Relaxed crystal structures

BaAuGe (P63/mmc), relaxed in PBE:
{"group": "P6_3/mmc", "cell": {"a": 4.516, "c": 9.777}, "sites": [["Ba", "2a", 0, 0, 0], ["Au", "2c", "1/3", "2/3", 0.25], ["Ge", "2d", "1/3", "2/3", 0.75]]}

KAuGe (P63/mmc), relaxed in PBE:
{"group": "P6_3/mmc", "cell": {"a": 4.371, "c": 10.711}, "sites": [["K", "2a", 0, 0, 0], ["Au", "2c", "1/3", "2/3", 0.25], ["Ge", "2d", "1/3", "2/3", 0.75]]}

SrAu2Ge2 (I4/mmm), relaxed in PBE:
{"group": "I4/mmm", "cell": {"a": 4.61, "c": 10.421}, "sites": [["Sr", "2a", 0, 0, 0], ["Au", "4d", 0, 0.5, 0.25], ["Ge", "4e", 0, 0, 0.3776]]}

CsAu2Ge2 (I4/mmm), relaxed in PBE:
{"group": "I4/mmm", "cell": {"a": 4.706, "c": 13.326}, "sites": [["Cs", "2a", 0, 0, 0], ["Au", "4d", 0, 0.5, 0.25], ["Ge", "4e", 0, 0, 0.3343]]}

CsAu2Ge2 (Cmcm), relaxed in PBE:
{"group": "Cmcm", "cell": {"a": 7.264, "b": 5.912, "c": 13.841}, "sites": [["Cs", "4c", 0, 0.1921, 0.25], ["Au", "8e", 0.1985, 0, 0], ["Ge", "8f", 0, 0.3257, 0.5758]]}

RbAu2Ge2 (Cmcm), relaxed in PBE:
{"group": "Cmcm", "cell": {"a": 7.252, "b": 5.889, "c": 13.043}, "sites": [["Rb", "4c", 0, 0.193, 0.25], ["Au", "8e", 0.1989, 0, 0], ["Ge", "8f", 0, 0.3255, 0.5822]]}

SrAu3Ge (P4/nmm), relaxed in PBE:
{"group": "P4/nmm", "origin": 2, "cell": {"a": 6.391, "c": 5.586}, "sites": [["Sr", "2a", 0.75, 0.25, 0], ["Au", "4e", 0, 0, 0.5], ["Au", "2c", 0.25, 0.25, 0.1759], ["Ge", "2c", 0.25, 0.25, 0.7292]]}

Ba2AuGe (Amm2), relaxed in PBE:
{"group": "Amm2", "cell": {"a": 4.738, "b": 5.006, "c": 11.534}, "sites": [["Ba", "2a", 0, 0, 0.14], ["Ba", "2b", 0.5, 0, 0.8538], ["Ge", "2a", 0, 0, 0.4421], ["Au", "2b", 0.5, 0, 0.5515]]}

Ba2AuGe (Pmma), relaxed in PBE:
{"group": "Pmma", "cell": {"a": 4.574, "b": 4.883, "c": 12.218}, "sites": [["Ba", "2e", 0.25, 0, 0.1352], ["Ba", "2f", 0.25, 0.5, 0.6399], ["Au", "2e", 0.25, 0, 0.4228], ["Ge", "2f", 0.25, 0.5, 0.9359]]}
